Relaxed structures: Pm-3m SrMg(100) on P63mc BeO(10-10)

2 cells of SrMg(100) on 3 of BeO(10-10), with [010] along [0001]; the film is strained by +4.5% and −3.5% in the plane and −1.2% along its normal. The learned potential PET-MAD placed the film on the substrate, for up to three pairs of terminations. DFT then relaxed up to 6 Å on each side of the interface, with the rest of the substrate held and the rest of the film rigid, and the same atoms of each slab alone.

The interface (42 Be, 6 Mg, 42 O and 6 Sr atoms), relaxed in r2SCAN+rVV10:
96
Lattice="0 4.3662 0 -8.0661 0 0 0 0 40.32" pbc="T T F"
O -5.379 2.743 6.587
O -2.69 2.743 6.587
O -0.001 2.743 6.587
Be -5.379 4.226 6.81
Be -2.69 4.226 6.81
Be -0.002 4.226 6.81
Be -6.723 2.197 7.222
Be -4.034 2.197 7.222
Be -1.345 2.197 7.222
O -6.724 0.538 7.287
O -4.035 0.538 7.287
O -1.346 0.538 7.287
O -6.723 2.722 8.88
O -4.034 2.722 8.88
O -1.345 2.722 8.88
Be -6.722 4.351 8.911
Be -4.033 4.351 8.911
Be -1.344 4.351 8.911
O -5.377 0.537 9.638
O -2.689 0.537 9.638
O 0 0.537 9.638
Be -5.378 2.193 9.632
Be -2.689 2.193 9.632
Be -0.001 2.193 9.632
Be -5.377 0 11.193
Be -2.689 0 11.193
Be 0 0 11.193
O -5.377 2.716 11.193
O -2.689 2.716 11.193
O 0 2.716 11.193
O -6.722 0.533 11.969
O -4.033 0.533 11.969
O -1.344 0.533 11.969
Be -6.722 2.183 11.969
Be -4.033 2.183 11.969
Be -1.344 2.183 11.969
Be -6.722 0 13.521
Be -4.033 0 13.521
Be -1.344 0 13.521
O -6.722 2.716 13.521
O -4.033 2.716 13.521
O -1.344 2.716 13.521
O -5.377 0.533 14.297
O -2.689 0.533 14.297
O 0 0.533 14.297
Be -5.377 2.183 14.297
Be -2.689 2.183 14.297
Be 0 2.183 14.297
Be -5.377 0 15.85
Be -2.689 0 15.85
Be 0 0 15.85
O -5.377 2.716 15.85
O -2.689 2.716 15.85
O 0 2.716 15.85
O -6.722 0.533 16.626
O -4.033 0.533 16.626
O -1.344 0.533 16.626
Be -6.722 2.183 16.626
Be -4.033 2.183 16.626
Be -1.344 2.183 16.626
Be -6.72 0.002 18.179
Be -4.035 0.001 18.185
Be -1.345 0.003 18.182
O -6.723 2.716 18.185
O -4.037 2.712 18.181
O -1.339 2.715 18.183
O -8.062 0.533 18.94
O -5.382 0.533 18.947
O -2.689 0.532 18.943
Be -8.06 2.173 18.95
Be -5.386 2.172 18.941
Be -2.686 2.171 18.921
Be -8.051 0.013 20.521
Be -5.401 0.01 20.545
O -8.065 2.72 20.548
O -5.379 2.718 20.531
O -2.69 2.718 20.5
Be -2.683 0.006 20.558
Be -4.024 2.096 21.111
O -4.04 0.554 21.238
O -1.332 0.552 21.234
Be -1.363 2.099 21.15
O -6.731 0.544 21.273
Be -6.712 2.104 21.256
Sr -0.35 0.181 23.526
Sr -4.535 0.185 23.64
Mg -2.404 2.362 25.547
Mg -6.531 2.359 25.626
Sr -4.462 0.176 27.672
Sr -0.449 0.176 27.685
Mg -6.49 2.358 29.674
Mg -2.457 2.358 29.674
Sr -4.475 0.175 31.76
Sr -0.442 0.175 31.76
Mg -6.493 2.355 33.763
Mg -2.46 2.355 33.763

The strained slab of Pm-3m SrMg(100) alone (6 Mg and 6 Sr atoms), relaxed in r2SCAN+rVV10:
12
Lattice="0 4.3662 0 -8.0661 0 0 0 0 24" pbc="T T F"
Sr -0.441 0.043 6.894
Sr -4.474 0.075 6.872
Mg -6.479 2.238 8.94
Mg -2.474 2.239 8.942
Sr -4.478 0.053 10.987
Sr -0.443 0.063 10.983
Mg -6.493 2.242 13.039
Mg -2.46 2.242 13.039
Sr -4.478 0.058 15.125
Sr -0.445 0.058 15.125
Mg -6.496 2.238 17.128
Mg -2.463 2.238 17.128

The interface (42 Be, 6 Mg, 42 O and 6 Sr atoms), relaxed in r2SCAN+rVV10:
96
Lattice="0 4.3662 0 -8.0661 0 0 0 0 40.32" pbc="T T F"
O -5.379 2.743 6.778
O -2.69 2.743 6.778
O -0.001 2.743 6.778
Be -5.379 4.226 7
Be -2.69 4.226 7
Be -0.002 4.226 7
Be -6.723 2.197 7.412
Be -4.034 2.197 7.412
Be -1.345 2.197 7.412
O -6.724 0.538 7.477
O -4.035 0.538 7.477
O -1.346 0.538 7.477
O -6.723 2.722 9.07
O -4.034 2.722 9.07
O -1.345 2.722 9.07
Be -6.722 4.351 9.101
Be -4.033 4.351 9.101
Be -1.344 4.351 9.101
O -5.377 0.537 9.828
O -2.689 0.537 9.828
O 0 0.537 9.828
Be -5.378 2.193 9.822
Be -2.689 2.193 9.822
Be -0.001 2.193 9.822
Be -5.377 0 11.383
Be -2.689 0 11.383
Be 0 0 11.383
O -5.377 2.716 11.383
O -2.689 2.716 11.383
O 0 2.716 11.383
O -6.722 0.533 12.159
O -4.033 0.533 12.159
O -1.344 0.533 12.159
Be -6.722 2.183 12.159
Be -4.033 2.183 12.159
Be -1.344 2.183 12.159
Be -6.722 0 13.711
Be -4.033 0 13.711
Be -1.344 0 13.711
O -6.722 2.716 13.711
O -4.033 2.716 13.711
O -1.344 2.716 13.711
O -5.377 0.533 14.488
O -2.689 0.533 14.488
O 0 0.533 14.488
Be -5.377 2.183 14.488
Be -2.689 2.183 14.488
Be 0 2.183 14.488
Be -5.377 0 16.04
Be -2.689 0 16.04
Be 0 0 16.04
O -5.377 2.716 16.04
O -2.689 2.716 16.04
O 0 2.716 16.04
O -6.722 0.533 16.816
O -4.033 0.533 16.816
O -1.344 0.533 16.816
Be -6.722 2.183 16.816
Be -4.033 2.183 16.816
Be -1.344 2.183 16.816
Be -6.722 0.004 18.385
Be -4.043 0.003 18.361
Be -1.332 0.003 18.362
O -6.721 2.716 18.384
O -4.04 2.718 18.367
O -1.335 2.718 18.368
O -2.688 0.539 19.099
Be -5.38 2.176 19.148
Be -2.688 2.179 19.102
O -5.373 0.533 19.153
O -0.003 0.533 19.155
Be -8.062 2.176 19.15
Be -2.687 0.012 20.636
O -5.367 2.721 20.741
O -2.688 2.73 20.661
O -0.008 2.72 20.746
Be -5.355 0.01 20.754
Be -0.018 0.009 20.762
O -3.984 0.556 21.436
O -1.391 0.557 21.439
Be -4.009 2.121 21.373
Be -1.368 2.12 21.373
O -6.718 0.555 21.454
Be -6.719 2.14 21.461
Mg -2.69 0.262 23.195
Mg -6.671 0.183 23.459
Sr -4.639 2.435 25.428
Sr -0.675 2.433 25.403
Mg -6.699 0.26 27.445
Mg -2.643 0.263 27.493
Sr -4.67 2.451 29.547
Sr -0.637 2.451 29.547
Mg -6.69 0.263 31.596
Mg -2.657 0.263 31.596
Sr -4.675 2.448 33.656
Sr -0.642 2.448 33.656

The strained slab of Pm-3m SrMg(100) alone (6 Mg and 6 Sr atoms), relaxed in r2SCAN+rVV10:
12
Lattice="0 4.3662 0 -8.0661 0 0 0 0 24" pbc="T T F"
Mg -6.225 0.258 6.932
Mg -3.045 0.259 6.931
Sr -0.602 2.442 8.775
Sr -4.635 2.442 9.143
Mg -6.752 0.259 10.973
Mg -2.519 0.259 10.974
Sr -4.635 2.443 13.019
Sr -0.602 2.443 13.019
Mg -6.655 0.255 15.069
Mg -2.622 0.255 15.069
Sr -4.64 2.44 17.129
Sr -0.607 2.44 17.129
